Relaxed point defects in AgNbCs2Te4 (Fddd)

Each is one defect in a periodic cell, named by the atoms that it adds and removes. Nearby atoms may have rearranged, and its site needn't be the most stable one. Unless it was free, the lattice is the bulk crystal's, which may come from another functional.

One Ag vacancy (Ag7Cs16Nb8Te32), relaxed in r2SCAN+rVV10:
63
Lattice="12.8119 0 0 12.8119 15.0815 0 0 -7.5407 13.2875" pbc="T T T"
Cs 5.568 5.621 1.501
Cs 12.039 5.593 1.513
Cs 21.657 13.231 1.501
Cs 15.186 13.258 1.513
Te 5.507 0.335 1.771
Te 11.954 0.465 1.829
Te 15.272 3.306 1.829
Te 8.907 3.436 1.771
Te 8.679 7.885 1.777
Te 15.088 7.889 1.777
Te 12.138 10.962 1.777
Te 18.546 10.967 1.777
Nb 4.025 1.885 3.322
Ag 7.207 1.885 3.322
Nb 10.388 1.885 3.322
Ag 10.408 9.426 3.322
Nb 13.613 9.426 3.322
Ag 16.818 9.426 3.322
Nb 20.019 9.426 3.322
Te 15.272 0.465 4.814
Te 11.954 3.306 4.814
Te 8.907 0.335 4.872
Te 5.507 3.436 4.872
Te 12.138 7.889 4.867
Te 18.546 7.885 4.866
Te 15.088 10.962 4.867
Te 21.491 10.967 4.866
Cs 5.568 -1.85 5.142
Cs 12.039 -1.823 5.131
Cs 8.846 5.621 5.142
Cs 15.186 5.593 5.131
Cs 10.417 1.894 8.119
Cs 16.809 1.876 8.119
Cs 13.613 9.426 8.151
Cs 20.019 9.426 8.152
Te 4.129 -3.421 8.419
Te 10.538 -3.411 8.409
Te 7.084 -0.349 8.423
Te 13.493 -0.345 8.426
Te 13.733 4.115 8.426
Te 20.142 4.119 8.423
Te 10.284 7.192 8.419
Te 16.688 7.182 8.409
Nb 5.606 -1.885 9.966
Ag 8.813 -1.885 9.966
Nb 12.015 -1.885 9.966
Ag 15.218 -1.885 9.966
Ag 12.007 5.656 9.966
Nb 15.211 5.656 9.966
Ag 18.412 5.656 9.966
Nb 21.619 5.656 9.966
Te 7.084 -3.421 11.508
Te 13.493 -3.425 11.505
Te 10.538 -0.359 11.522
Te 16.941 -0.349 11.512
Te 10.284 4.119 11.512
Te 16.688 4.129 11.522
Te 13.733 7.196 11.505
Te 20.142 7.192 11.508
Cs 10.417 -5.665 11.812
Cs 3.997 -5.647 11.812
Cs 13.613 1.885 11.78
Cs 20.019 1.885 11.78
